Relaxed structures from a DFT study of an O vacancy near the interface of amorphous HfO2 on amorphous In2O3

They can include metastable forms and reference structures, such as a clean host or a free molecule. Learned potentials proposed many of the starting structures, and made any amorphous part.

A reaction's end (Hf40In52O157), relaxed in r2SCAN:
249
Lattice="11 0 0 0 11 0 0 0 26.2338" pbc="T T T"
O 10.884 9.488 0.001
Hf 7.716 8.149 0.214
O 5.849 9.476 0.229
Hf 5.54 5.512 0.307
O 9.523 7.145 0.252
O 10.993 4.576 0.403
O 3.864 6.491 0.518
In 9.846 0.237 0.627
O 1.072 0.828 0.558
In 1.793 5.713 0.615
O 7.74 0.864 0.731
O 2.72 3.688 0.98
O 2.802 9.675 1.108
In 5.736 0.345 1.38
In 0.768 2.91 1.407
In 4.341 8.309 1.454
O 3.784 1.274 1.581
O 6.471 7.209 1.632
O 8.66 9.326 1.67
O 9.909 1.99 1.878
In 10.711 8.335 1.908
In 7.933 2.867 2.025
O 5.56 4.616 2.07
O 1.499 7.265 2.101
In 2.131 0.145 2.453
O 6.101 2.024 2.625
In 4.191 3.067 2.694
O 1.013 4.761 2.888
O 8.242 4.736 2.982
O 0.185 10.201 3.058
O 5.611 10.142 3.195
O 1.37 1.948 3.279
In 7.479 9.16 3.346
In 6.475 5.93 3.433
O 4.255 7.476 3.416
In 10.135 5.338 3.587
In 2.357 6.434 3.805
O 10.023 7.465 3.754
In 10.287 1.413 3.908
O 8.246 1.986 4.071
O 3.501 4.487 4.174
O 7.138 7.552 4.516
O 2.667 10.534 4.494
In 6.335 0.936 4.552
O 4.344 1.958 4.647
In 1.576 3.59 4.65
O 10.428 3.419 4.754
In 4.217 9.021 4.874
O 7.875 10.422 4.941
In 0.77 9.559 5.026
O 2.228 8.032 5.31
O 6.39 4.955 5.374
In 8.272 3.56 5.487
O 9.194 5.475 5.637
O 1.293 5.569 5.575
O 10.703 0.452 5.698
In 8.942 7.509 5.673
In 4.776 3.663 5.827
In 3.185 0.838 6.133
O 6.682 2.351 6.231
O 5.083 10.654 6.196
O 1.844 2.544 6.44
O 10.359 8.875 6.497
O 4.597 7.862 6.67
In 8.985 10.535 6.666
In 10.746 4.918 6.942
In 2.608 6.705 7.022
In 6.019 6.288 7.064
O 7.539 7.845 7.207
O 4.163 5.144 7.259
O 9.668 3.071 7.41
In 0.328 1.556 7.523
O 4.2 2.292 7.52
O 1.869 10.879 7.629
In 5.977 1.257 7.847
In 5.724 9.256 7.89
O 7.41 10.698 8.099
O 1.49 4.981 8.167
O 10.016 6.422 8.257
O 10.125 0.065 8.438
In 2.92 3.591 8.527
O 7.294 5.082 8.549
O 1.683 7.658 8.633
In 0.376 9.256 8.587
In 8.22 7.104 9.121
O 4.702 10.872 9.075
O 5.973 7.587 9.196
In 8.694 3.45 9.253
O 1.454 2.168 9.379
In 2.655 0.347 9.608
O 6.621 2.32 9.574
In 0.582 6.063 9.687
O 9.531 8.77 9.751
In 5.977 4.328 9.979
In 8.628 10.787 9.993
O 10.261 4.448 10.148
O 4.007 4.345 10.174
O 1.386 9.939 10.468
O 9.279 1.844 10.647
In 5.564 0.831 10.892
O 6.722 10.063 10.884
In 0.289 2.895 11.078
In 5.784 8.165 11.188
O 3.585 1.217 11.326
O 7.781 7.196 11.323
O 7.46 4.329 11.444
O 3.804 7.324 11.383
O 1.615 4.667 11.521
O 0.512 7.135 11.475
In 9.682 8.249 11.836
In 2.087 8.534 11.818
In 3.537 5.348 11.991
O 9.051 10.287 12.066
In 8.232 2.621 12.42
O 6.687 1.236 12.557
O 0.924 1.641 12.736
O 10.136 3.75 12.913
In 7.852 5.749 12.933
In 3.031 2.278 13.046
In 0.261 5.508 12.971
O 4.512 3.747 13.054
O 5.844 8.761 13.214
In 10.529 0.019 13.288
O 0.194 9.046 13.318
In 7.24 10.319 13.267
O 9.56 6.814 13.437
O 3.128 9.052 13.533
O 9.258 1.586 14.006
O 3.943 6.077 14.12
O 7.271 3.631 14.222
O 1.601 3.947 14.202
O 6.567 6.148 14.498
O 3.663 1.042 14.587
Hf 0.112 2.668 14.609
Hf 4.56 8.085 14.697
O 8.736 9.302 14.707
Hf 5.387 4.345 14.819
O 0.782 6.446 14.782
In 2.265 10.443 14.789
O 0.517 0.56 15.119
Hf 10.474 8.084 15.139
O 6.919 0.392 15.172
Hf 2.43 5.532 15.541
Hf 7.956 2.24 15.622
O 9.702 3.658 15.679
O 1.237 8.861 15.723
O 3.601 3.872 15.903
O 6.165 8.464 15.867
O 3.878 9.773 16.051
Hf 4.938 0.63 16.189
O 5.912 2.637 16.23
O 9.202 6.542 16.229
O 3.374 7.192 16.32
Hf 7.158 6.888 16.454
Hf 8.106 10.11 16.505
O 9.162 0.871 16.59
O 0.916 2.459 16.585
O 5.732 5.38 16.681
O 10.08 9.41 16.911
Hf 9.393 4.772 17.3
Hf 0.115 0.774 17.396
O 1.765 5.069 17.379
Hf 2.309 8.543 17.383
O 8.048 3.25 17.489
O 6.261 10.745 17.486
O 3.684 1.188 17.621
Hf 2.582 3.129 17.651
O 7.856 8.388 17.75
O 1.547 10.426 17.88
Hf 6.255 4.014 18.003
O 0.688 7.501 18.113
O 7.65 5.648 18.243
O 4.412 3.473 18.54
O 10.624 4.474 18.779
Hf 9.959 8.635 18.826
O 8.501 10.392 18.81
O 1.518 1.69 18.938
O 10.107 1.564 19.032
Hf 6.587 9.684 19.123
O 3.204 9.056 19.192
Hf 2.947 0.163 19.378
Hf 1.228 5.843 19.37
O 5.854 7.845 19.363
O 2.147 3.905 19.631
O 3.164 6.294 19.565
O 9.071 7.208 19.891
O 4.983 10.723 19.915
Hf 0.256 2.941 20.128
O 6.149 4.476 20.077
Hf 7.158 6.413 20.224
O 10.524 9.915 20.251
Hf 8.96 0.606 20.422
Hf 4.111 3.67 20.521
Hf 4.046 7.684 20.518
O 7.221 1.798 20.58
O 0.517 7.438 20.633
O 3.684 1.709 20.771
O 7.21 10.237 21.047
O 0.307 4.922 21.172
O 1.95 10.749 21.201
O 9.599 2.493 21.33
O 8.454 5.133 21.272
Hf 5.649 0.774 21.544
O 5.497 6.664 21.512
Hf 0.871 9.101 21.741
Hf 7.472 3.487 21.82
Hf 9.916 6.535 21.835
O 1.109 2.472 21.979
O 3.217 4.723 21.966
O 7.821 7.589 21.984
O 2.797 8.058 22.049
O 5.393 2.849 22.139
O 9.34 0.124 22.365
O 10.028 8.528 22.634
O 4.268 10.926 22.72
Hf 2.489 1.065 22.818
Hf 8.062 9.559 22.878
Hf 1.334 4.447 23.015
O 6.482 4.783 23.178
O 0.656 6.458 23.202
Hf 10.245 1.785 23.281
Hf 6.523 6.799 23.39
O 6.796 0.315 23.493
O 8.222 2.757 23.494
Hf 4.459 4.399 23.606
O 6.172 8.829 23.617
O 0.826 0.591 23.802
O 3.012 2.821 23.802
O 1.172 9.03 23.825
O 9.208 6.281 23.879
O 10.764 3.659 23.991
O 4.597 6.43 23.989
Hf 2.642 7.304 24.022
O 2.522 5.225 24.485
Hf 5.043 10.297 24.532
Hf 10.483 7.87 24.686
O 8.585 9.007 24.792
O 3.151 0.431 24.859
O 3.539 8.916 24.902
O 9.379 1.108 25.008
Hf 7.453 1.766 25.099
In 9.41 4.761 25.329
O 6.912 6.545 25.423
O 4.992 3.887 25.496
O 5.502 1.13 25.566
O 1.284 7.354 25.605
Hf 1.799 10.09 25.565
In 3.558 2.245 25.872
O 7.865 3.575 26.16

A reaction's end (H2Hf40In52O157), relaxed in HSE06:
251
Lattice="11 0 0 0 11 0 0 0 26.2338" pbc="T T T"
O 10.874 9.487 0.016
Hf 7.712 8.13 0.238
O 5.809 9.466 0.25
Hf 5.524 5.533 0.334
O 9.514 7.152 0.274
O 0.01 4.541 0.391
O 3.84 6.494 0.53
In 9.848 0.235 0.627
O 1.059 0.834 0.565
In 1.779 5.696 0.618
O 7.75 0.836 0.724
O 2.718 3.675 0.982
O 2.77 9.688 1.103
In 5.743 0.347 1.382
In 0.772 2.895 1.417
In 4.292 8.32 1.438
O 3.79 1.279 1.593
O 6.458 7.174 1.629
O 8.638 9.298 1.703
O 9.911 1.964 1.899
In 10.698 8.32 1.925
In 7.955 2.861 2.02
O 5.563 4.623 2.089
O 1.468 7.225 2.101
In 2.122 0.142 2.456
O 6.125 2.032 2.606
In 4.21 3.069 2.689
O 1.003 4.733 2.898
O 8.304 4.756 2.874
O 0.202 10.162 3.059
O 5.639 10.194 3.206
O 1.356 1.935 3.284
In 6.582 5.887 3.417
O 4.188 7.565 3.401
In 7.459 9.177 3.371
In 10.147 5.317 3.603
In 2.351 6.444 3.803
O 10.049 7.43 3.776
In 10.284 1.444 3.931
O 8.254 2.046 4.092
O 3.502 4.477 4.164
In 6.348 0.957 4.534
O 7.17 7.533 4.489
O 2.65 10.538 4.504
O 4.365 1.961 4.644
In 1.596 3.584 4.642
O 10.455 3.418 4.804
In 4.183 9.027 4.904
O 7.875 10.456 4.934
In 0.758 9.551 5.021
O 2.214 8.03 5.324
O 6.411 4.928 5.368
In 8.287 3.526 5.584
O 9.193 5.448 5.634
O 1.318 5.559 5.578
O 10.686 0.446 5.692
In 8.945 7.479 5.676
In 4.788 3.653 5.816
In 3.187 0.84 6.12
O 6.679 2.317 6.25
O 5.052 10.629 6.208
O 1.848 2.533 6.43
O 10.336 8.872 6.482
O 4.605 7.835 6.682
In 8.977 10.524 6.658
In 10.768 4.901 6.922
In 2.611 6.699 7.012
In 6.019 6.245 7.066
O 4.158 5.128 7.23
O 7.533 7.768 7.211
O 9.675 3.078 7.445
In 0.327 1.546 7.506
O 4.205 2.282 7.525
O 1.855 10.887 7.618
In 5.957 1.188 7.826
In 5.728 9.2 7.911
O 7.401 10.64 8.08
O 1.488 4.982 8.18
O 9.985 6.364 8.25
O 10.112 0.062 8.426
In 2.921 3.592 8.499
O 7.271 5.004 8.555
O 1.645 7.657 8.586
In 0.378 9.277 8.575
In 8.22 7.066 9.138
O 4.679 10.8 9.06
O 5.998 7.538 9.224
In 8.729 3.481 9.3
O 1.467 2.167 9.362
In 2.655 0.344 9.575
O 6.589 2.171 9.591
In 0.556 6.1 9.655
O 9.558 8.752 9.746
In 5.975 4.156 9.94
In 8.628 10.746 9.979
O 4.025 4.359 10.139
O 10.299 4.465 10.177
O 1.41 9.935 10.439
O 9.307 1.838 10.652
O 6.749 9.966 10.826
In 5.546 0.684 10.87
In 0.313 2.906 11.036
In 5.844 8.085 11.208
O 3.589 1.173 11.304
O 7.9 7.083 11.328
O 7.501 4.207 11.364
O 3.786 7.328 11.408
O 0.556 7.132 11.463
O 1.63 4.614 11.571
In 9.707 8.247 11.831
In 2.095 8.561 11.811
In 3.523 5.351 11.94
H 5.908 5.773 12.047
O 9.044 10.279 12.075
In 8.158 2.488 12.382
O 6.652 1.09 12.534
O 0.889 1.761 12.736
H 5.722 6.112 12.695
In 8.185 5.508 12.932
In 3.044 2.246 12.999
O 9.941 3.989 12.986
In 0.345 5.546 12.998
O 4.426 3.775 13.052
O 5.834 8.714 13.201
In 10.528 0.06 13.271
O 0.216 9.111 13.299
In 7.25 10.236 13.311
O 9.656 6.893 13.469
O 3.116 9.137 13.503
O 9.278 1.627 13.977
O 7.18 3.447 14.137
O 4.063 6.109 14.181
O 1.52 4.037 14.267
O 6.883 5.954 14.507
O 3.649 1.073 14.583
Hf 0.075 2.728 14.636
Hf 4.488 8.155 14.722
O 8.736 9.298 14.74
Hf 5.416 4.34 14.799
O 0.892 6.549 14.754
In 2.253 10.483 14.797
O 0.52 0.609 15.089
Hf 10.504 8.099 15.129
O 6.929 0.394 15.178
Hf 7.943 2.251 15.631
Hf 2.475 5.557 15.558
O 9.635 3.673 15.697
O 1.237 8.924 15.739
O 6.141 8.389 15.81
O 3.607 3.879 15.896
O 3.886 9.817 16.028
Hf 4.936 0.66 16.187
O 5.908 2.654 16.244
O 9.292 6.563 16.282
O 3.348 7.253 16.33
Hf 7.199 6.868 16.383
Hf 8.122 10.138 16.523
O 9.167 0.899 16.582
O 0.879 2.484 16.586
O 5.733 5.399 16.631
O 10.103 9.488 16.944
Hf 9.377 4.783 17.332
Hf 0.105 0.773 17.397
O 1.778 5.09 17.377
Hf 2.271 8.565 17.416
O 8.014 3.265 17.506
O 6.246 10.73 17.465
O 3.683 1.208 17.616
Hf 2.573 3.143 17.643
O 7.859 8.405 17.716
O 1.562 10.454 17.895
Hf 6.229 4.048 17.984
O 0.67 7.522 18.132
O 7.631 5.669 18.219
O 4.397 3.493 18.541
O 10.629 4.474 18.782
Hf 9.925 8.639 18.82
O 8.475 10.404 18.813
O 1.523 1.71 18.925
O 10.118 1.546 19.041
Hf 6.571 9.693 19.118
O 3.218 9.082 19.191
Hf 2.948 0.183 19.387
Hf 1.22 5.848 19.38
O 5.855 7.862 19.385
O 2.144 3.918 19.628
O 3.141 6.332 19.563
O 9.042 7.215 19.898
O 4.992 10.75 19.915
Hf 0.26 2.938 20.13
O 6.141 4.484 20.066
Hf 7.145 6.417 20.234
O 10.5 9.903 20.252
Hf 8.959 0.6 20.435
Hf 4.109 3.668 20.523
Hf 4.035 7.703 20.525
O 7.227 1.797 20.61
O 0.493 7.432 20.644
O 3.675 1.711 20.783
O 7.207 10.233 21.052
O 0.3 4.913 21.17
O 1.938 10.749 21.2
O 9.616 2.467 21.332
O 8.445 5.129 21.271
O 5.48 6.673 21.509
Hf 5.659 0.772 21.557
Hf 0.851 9.099 21.748
Hf 7.456 3.494 21.834
Hf 9.906 6.53 21.847
O 1.116 2.472 21.979
O 3.216 4.715 21.964
O 7.811 7.568 22.014
O 2.775 8.074 22.045
O 5.391 2.851 22.134
O 9.337 0.107 22.373
O 10.014 8.512 22.647
O 4.267 10.935 22.728
Hf 2.497 1.071 22.814
Hf 8.051 9.549 22.888
Hf 1.333 4.443 23.006
O 6.461 4.793 23.174
O 0.672 6.454 23.179
Hf 10.248 1.772 23.279
Hf 6.475 6.81 23.397
O 6.79 0.307 23.5
O 8.22 2.743 23.49
Hf 4.441 4.402 23.62
O 6.151 8.838 23.612
O 0.837 0.584 23.798
O 3.02 2.818 23.809
O 1.143 9.02 23.838
O 9.253 6.251 23.909
O 10.769 3.641 23.982
O 4.562 6.439 23.982
Hf 2.608 7.303 24.021
O 2.517 5.219 24.472
Hf 5.025 10.295 24.543
Hf 10.466 7.861 24.704
O 8.562 8.982 24.799
O 3.153 0.446 24.868
O 3.504 8.93 24.898
O 9.388 1.096 25.007
Hf 7.464 1.747 25.101
In 9.434 4.717 25.324
O 6.883 6.551 25.42
O 4.991 3.903 25.508
O 5.508 1.125 25.576
O 1.258 7.316 25.601
Hf 1.778 10.116 25.555
In 3.575 2.25 25.881
O 7.902 3.539 26.154

A reaction's end (H2Hf40In52O157), relaxed in HSE06:
251
Lattice="11 0 0 0 11 0 0 0 26.2338" pbc="T T T"
O 10.879 9.505 0.036
Hf 7.729 8.134 0.246
O 9.524 7.167 0.279
O 5.796 9.469 0.287
O 0.018 4.552 0.408
Hf 5.583 5.524 0.358
O 3.884 6.471 0.522
In 9.842 0.25 0.609
O 1.063 0.855 0.563
In 1.802 5.697 0.581
O 7.748 0.852 0.72
O 2.727 3.686 0.99
O 2.746 9.716 1.1
In 5.744 0.355 1.398
In 0.778 2.91 1.434
In 4.24 8.325 1.375
O 3.797 1.291 1.603
O 6.544 7.126 1.63
O 8.66 9.324 1.711
O 9.926 1.952 1.899
In 10.736 8.338 1.938
In 7.973 2.845 2.042
O 5.588 4.624 2.121
O 1.506 7.23 2.076
In 2.129 0.162 2.465
O 6.131 2.035 2.613
In 4.21 3.092 2.701
O 1.032 4.75 2.918
O 8.337 4.709 2.972
O 0.25 10.152 3.122
O 5.67 10.218 3.248
O 1.371 1.948 3.284
O 4.204 7.62 3.345
In 6.633 5.894 3.427
In 7.496 9.203 3.382
In 10.194 5.31 3.65
In 2.387 6.456 3.785
O 10.066 7.411 3.754
In 10.308 1.409 3.931
O 8.274 1.987 4.081
O 3.477 4.548 4.148
O 7.229 7.548 4.482
O 2.714 10.576 4.514
In 6.358 0.99 4.558
O 4.366 2.08 4.636
O 10.438 3.389 4.743
In 1.586 3.6 4.676
In 4.252 9.1 4.835
O 7.905 10.434 4.971
In 0.858 9.608 5.107
O 2.264 8.018 5.305
O 6.493 4.99 5.371
In 8.355 3.555 5.528
O 1.258 5.552 5.628
In 9.012 7.469 5.645
O 10.694 0.426 5.705
O 9.299 5.449 5.726
In 4.799 3.79 5.799
In 3.24 0.927 6.136
O 5.147 10.841 6.137
O 6.723 2.418 6.185
O 1.785 2.46 6.375
O 10.394 8.85 6.493
O 4.762 8.076 6.589
In 9.005 10.508 6.678
O 4.248 5.407 6.996
In 6.074 6.401 7.046
In 2.601 6.667 6.982
In 10.818 4.9 7.105
O 7.676 7.802 7.206
In 0.366 1.492 7.547
O 4.225 2.484 7.462
O 9.702 3.079 7.465
O 1.93 10.873 7.549
In 5.996 1.377 7.779
In 5.771 9.382 7.867
O 7.423 10.764 8.066
O 1.677 4.853 8.23
O 10.125 6.427 8.413
O 10.139 10.995 8.428
O 1.696 7.597 8.567
In 0.23 9.05 8.6
O 7.247 5.131 8.665
In 3.043 3.451 8.897
O 4.691 10.987 8.891
In 8.216 7.056 9.149
O 5.997 7.718 9.129
In 8.672 3.511 9.319
H 4.304 4.918 9.298
O 1.505 2.018 9.434
O 6.774 2.37 9.454
In 2.62 0.141 9.569
In 0.788 5.974 9.767
O 9.434 8.775 9.777
O 10.442 4.313 10.045
In 8.606 10.797 10.009
In 5.837 4.24 10.12
O 1.252 9.805 10.342
O 4.241 2.757 10.615
In 5.446 0.877 10.726
O 9.304 1.794 10.654
O 6.635 10.101 10.804
In 0.294 2.782 11.102
In 5.711 8.154 11.132
O 7.621 4.256 11.348
O 7.75 7.207 11.317
O 3.693 7.442 11.329
O 1.845 4.811 11.433
O 3.549 0.27 11.478
H 5.476 5.604 11.525
O 0.475 7.145 11.469
In 2.022 8.623 11.834
In 9.642 8.245 11.858
In 3.681 5.487 12.14
O 8.918 10.264 12.115
O 6.56 1.297 12.419
In 8.219 2.559 12.385
In 3.345 2.034 12.636
O 1.221 1.86 12.738
O 10.216 3.749 12.84
In 7.833 5.72 12.848
In 0.32 5.535 12.962
In 7.006 10.383 13.119
O 4.387 3.742 13.201
O 5.77 8.74 13.163
O 0.139 9.039 13.31
O 9.552 6.754 13.41
O 3.039 9.013 13.578
In 10.119 10.781 13.738
O 9.276 1.642 13.966
O 7.238 3.525 14.165
O 3.993 6.148 14.188
O 1.476 4.211 14.296
O 3.748 1.043 14.494
Hf 0.216 2.704 14.494
O 6.678 6.027 14.512
Hf 4.505 8.164 14.734
O 8.79 9.337 14.696
In 2.272 10.535 14.702
Hf 5.394 4.309 14.841
O 0.851 6.598 14.753
O 6.919 0.384 15.097
O 0.524 0.608 15.066
Hf 10.507 8.043 15.178
Hf 7.982 2.25 15.603
Hf 2.434 5.584 15.567
O 9.716 3.613 15.657
O 1.199 9.008 15.728
O 6.216 8.457 15.79
O 3.591 3.926 15.955
O 3.862 9.829 16.031
Hf 4.924 0.676 16.156
O 5.92 2.647 16.235
O 9.214 6.525 16.237
O 3.352 7.28 16.345
Hf 7.161 6.863 16.432
O 9.172 0.824 16.533
O 0.967 2.482 16.539
Hf 8.065 10.08 16.493
O 5.728 5.386 16.696
O 10.02 9.34 16.919
Hf 9.409 4.745 17.266
Hf 0.12 0.857 17.381
O 1.742 5.114 17.39
Hf 2.268 8.634 17.365
O 6.253 10.758 17.447
O 8.044 3.252 17.468
O 3.653 1.209 17.59
Hf 2.589 3.178 17.645
O 7.796 8.388 17.752
O 1.482 10.483 17.937
Hf 6.262 4.024 18.012
O 0.683 7.543 18.101
O 7.659 5.642 18.24
O 4.425 3.461 18.561
O 10.621 4.489 18.77
Hf 9.947 8.655 18.845
O 8.482 10.405 18.803
O 1.512 1.752 18.933
O 10.097 1.596 19.016
Hf 6.567 9.721 19.114
O 3.203 9.118 19.17
Hf 2.932 0.216 19.38
Hf 1.218 5.879 19.356
O 5.838 7.894 19.388
O 2.151 3.952 19.635
O 3.139 6.346 19.576
O 9.035 7.245 19.911
O 4.983 10.783 19.907
Hf 0.251 2.977 20.126
O 6.141 4.504 20.081
Hf 7.143 6.441 20.222
O 10.491 9.953 20.272
Hf 8.963 0.618 20.422
Hf 4.104 3.695 20.529
Hf 4.023 7.739 20.508
O 7.224 1.827 20.606
O 0.47 7.486 20.61
O 3.665 1.736 20.795
O 7.203 10.263 21.05
O 0.291 4.949 21.163
O 1.933 10.781 21.204
O 9.616 2.488 21.329
O 8.435 5.162 21.283
Hf 5.654 0.799 21.549
O 5.471 6.702 21.495
Hf 0.846 9.134 21.747
Hf 7.445 3.525 21.839
Hf 9.902 6.561 21.842
O 1.112 2.507 21.983
O 3.209 4.738 21.979
O 7.804 7.597 22.024
O 2.768 8.118 22.035
O 5.386 2.874 22.141
O 9.325 0.141 22.375
O 10.011 8.54 22.649
O 4.269 10.959 22.732
Hf 2.497 1.104 22.81
Hf 8.051 9.577 22.893
Hf 1.329 4.475 23
O 6.447 4.823 23.179
O 0.694 6.496 23.151
Hf 10.246 1.803 23.273
Hf 6.442 6.845 23.38
O 6.789 0.34 23.511
O 8.218 2.783 23.499
Hf 4.433 4.427 23.631
O 6.15 8.874 23.622
O 0.836 0.616 23.8
O 3.021 2.842 23.82
O 1.138 9.054 23.841
O 9.288 6.27 23.918
O 4.532 6.473 23.948
O 10.771 3.67 23.985
Hf 2.599 7.334 24.006
O 2.502 5.242 24.489
Hf 5.022 10.326 24.544
Hf 10.468 7.884 24.704
O 8.571 9.011 24.807
O 3.155 0.472 24.867
O 3.501 8.951 24.914
O 9.383 1.131 25.005
Hf 7.458 1.777 25.102
In 9.444 4.734 25.333
O 6.874 6.587 25.4
O 5.005 3.917 25.514
Hf 1.769 10.155 25.548
O 5.508 1.137 25.591
O 1.257 7.333 25.596
In 3.582 2.268 25.888
O 7.899 3.576 26.183

A reaction's end (Hf40In52O157), relaxed in HSE06:
249
Lattice="11 0 0 0 11 0 0 0 26.2338" pbc="T T T"
O 10.887 9.508 0.04
Hf 7.71 8.16 0.244
Hf 5.5 5.573 0.304
O 9.509 7.176 0.289
O 5.821 9.499 0.258
O 10.983 4.557 0.424
O 3.812 6.529 0.528
In 9.839 0.249 0.621
O 1.07 0.854 0.567
O 7.751 0.86 0.723
In 1.754 5.713 0.687
O 2.713 3.698 0.982
O 2.782 9.714 1.128
In 5.746 0.379 1.384
In 0.775 2.9 1.407
In 4.306 8.343 1.441
O 3.795 1.309 1.595
O 6.441 7.215 1.63
O 8.653 9.333 1.703
O 9.922 1.969 1.893
In 10.706 8.361 1.941
In 7.967 2.873 2.013
O 5.55 4.665 2.065
O 1.476 7.278 2.135
In 2.14 0.172 2.471
O 6.132 2.065 2.607
In 4.218 3.104 2.686
O 8.287 4.746 2.939
O 1.032 4.777 2.89
O 0.218 10.196 3.093
O 5.648 10.217 3.203
O 1.37 1.963 3.283
In 6.559 5.923 3.405
O 4.204 7.579 3.402
In 7.47 9.204 3.364
In 10.16 5.329 3.584
In 2.364 6.476 3.826
O 10.037 7.432 3.751
In 10.3 1.437 3.922
O 8.272 2.032 4.072
O 3.508 4.513 4.165
In 6.363 0.975 4.531
O 7.18 7.559 4.48
O 2.687 10.56 4.5
O 4.373 2.006 4.63
In 1.603 3.608 4.645
O 10.462 3.436 4.751
In 4.217 9.055 4.887
O 7.918 10.469 4.919
In 0.811 9.592 5.053
O 6.417 4.987 5.358
O 2.24 8.051 5.351
In 8.305 3.568 5.508
O 9.226 5.468 5.649
O 1.328 5.576 5.589
In 8.972 7.5 5.639
O 10.722 0.464 5.696
In 4.805 3.703 5.803
In 3.228 0.872 6.108
O 5.112 10.689 6.149
O 6.699 2.385 6.206
O 1.86 2.545 6.431
O 10.38 8.868 6.476
O 4.649 7.898 6.645
In 9.029 10.528 6.642
In 10.782 4.912 6.947
In 2.635 6.705 7.032
In 6.034 6.306 7.057
O 4.185 5.172 7.233
O 7.596 7.815 7.196
O 9.711 3.057 7.402
In 0.366 1.53 7.522
O 4.24 2.321 7.485
O 1.907 10.874 7.58
In 6.005 1.251 7.786
In 5.793 9.267 7.863
O 7.456 10.716 8.014
O 1.511 4.96 8.179
O 10.089 6.412 8.268
O 10.182 0.018 8.431
In 2.921 3.556 8.489
O 7.33 5.051 8.537
In 0.396 9.193 8.59
O 1.73 7.618 8.668
O 4.733 10.857 8.975
In 8.284 7.059 9.08
O 5.952 7.54 9.115
In 8.717 3.392 9.233
O 1.496 2.124 9.384
In 2.697 0.287 9.54
O 6.648 2.28 9.527
In 0.606 6.009 9.724
O 9.591 8.737 9.764
In 6.001 4.273 9.923
In 8.695 10.75 9.978
O 4.034 4.304 10.124
O 10.261 4.402 10.122
O 1.484 9.863 10.441
O 9.298 1.805 10.64
O 6.798 10.011 10.625
In 5.654 0.735 10.808
In 0.294 2.873 11.076
In 5.901 8.139 11.074
O 7.829 7.135 11.23
O 3.673 1.022 11.263
O 7.419 4.253 11.442
O 1.566 4.661 11.491
O 0.558 7.121 11.508
O 3.978 7.221 11.696
In 9.705 8.226 11.848
In 2.176 8.459 11.771
In 3.51 5.165 11.962
O 9.04 10.253 12.097
In 8.236 2.571 12.421
O 6.73 1.139 12.501
O 0.973 1.623 12.725
O 10.125 3.696 12.884
In 7.805 5.707 12.866
In 3.107 1.999 12.969
O 4.459 3.542 13.009
In 0.227 5.48 13.009
O 5.884 8.823 13.02
In 10.549 0.005 13.304
O 9.501 6.751 13.386
O 0.102 9.022 13.386
In 7.271 10.31 13.375
O 3.101 8.986 13.545
O 9.258 1.555 14.023
O 3.797 5.798 14.044
O 7.242 3.605 14.23
O 1.47 4.03 14.234
O 6.314 6.144 14.225
Hf 4.602 7.732 14.243
O 3.725 0.91 14.585
Hf 0.101 2.659 14.618
Hf 5.289 4.234 14.777
O 0.681 6.45 14.842
O 8.621 9.242 14.794
In 2.29 10.357 14.841
O 0.573 0.566 15.113
O 6.934 0.399 15.224
Hf 10.413 8.064 15.191
Hf 2.345 5.515 15.549
Hf 7.947 2.248 15.642
O 5.835 8.341 15.619
O 9.678 3.646 15.695
O 1.153 8.905 15.797
O 3.544 3.827 15.902
O 9.047 6.519 16.147
O 3.308 7.241 16.085
O 5.886 2.638 16.244
Hf 4.906 0.621 16.29
Hf 7.024 6.963 16.349
O 3.668 9.972 16.432
O 5.736 5.363 16.549
O 9.218 0.878 16.623
O 0.924 2.491 16.589
Hf 8.138 10.143 16.591
O 9.946 9.164 16.992
Hf 9.327 4.816 17.281
Hf 2.402 8.576 17.334
O 1.808 5.091 17.425
Hf 0.141 0.843 17.45
O 8.014 3.28 17.494
O 6.305 10.854 17.546
O 7.435 8.453 17.602
O 3.667 1.277 17.709
Hf 2.582 3.139 17.679
Hf 6.229 4.071 17.971
O 0.769 7.47 18.128
O 1.343 10.343 18.086
O 7.57 5.709 18.21
O 4.393 3.593 18.542
O 10.598 4.519 18.746
O 8.549 10.285 18.852
O 1.489 1.707 18.951
Hf 10.225 8.668 18.983
O 10.08 1.588 19.052
Hf 6.575 9.692 19.142
O 3.195 9.039 19.224
Hf 2.916 0.152 19.405
Hf 1.246 5.854 19.355
O 5.821 7.889 19.484
O 3.179 6.281 19.63
O 2.126 3.906 19.653
O 9.037 7.325 19.837
O 4.964 10.739 19.929
Hf 0.224 2.986 20.128
O 6.168 4.496 20.07
Hf 7.153 6.446 20.221
Hf 8.957 0.596 20.448
O 10.548 10.022 20.415
Hf 4.11 3.708 20.525
O 7.224 1.816 20.61
O 0.463 7.557 20.607
Hf 4.027 7.695 20.576
O 3.683 1.736 20.775
O 7.203 10.268 21.063
O 0.29 4.981 21.152
O 1.995 10.757 21.244
O 9.599 2.509 21.34
O 8.457 5.182 21.267
Hf 5.64 0.803 21.534
O 5.491 6.645 21.549
Hf 7.466 3.523 21.821
Hf 0.888 9.15 21.844
Hf 9.9 6.596 21.852
O 1.103 2.515 21.979
O 3.215 4.736 21.976
O 7.829 7.606 22.007
O 5.392 2.888 22.127
O 2.777 8.079 22.109
O 9.286 0.172 22.41
O 10.02 8.561 22.691
O 4.28 10.978 22.747
Hf 2.506 1.117 22.819
Hf 8.043 9.589 22.91
Hf 1.327 4.493 22.993
O 6.488 4.8 23.199
O 0.666 6.506 23.163
Hf 10.248 1.813 23.278
Hf 6.509 6.817 23.4
O 6.793 0.321 23.532
O 8.22 2.771 23.491
Hf 4.454 4.423 23.614
O 6.155 8.849 23.623
O 0.833 0.593 23.761
O 3.035 2.843 23.818
O 9.242 6.286 23.909
O 1.158 9.033 23.908
O 10.772 3.686 23.985
O 4.597 6.446 24.043
Hf 2.625 7.314 24.084
O 2.518 5.239 24.456
Hf 5.037 10.323 24.549
Hf 10.464 7.885 24.732
O 8.565 9.023 24.823
O 3.15 0.473 24.874
O 3.519 8.951 24.94
O 9.404 1.145 25.02
Hf 7.468 1.772 25.096
In 9.429 4.743 25.325
O 6.903 6.571 25.434
O 4.991 3.923 25.509
O 5.508 1.155 25.583
O 1.236 7.286 25.626
Hf 1.797 10.152 25.59
In 3.584 2.28 25.882
O 7.907 3.563 26.161
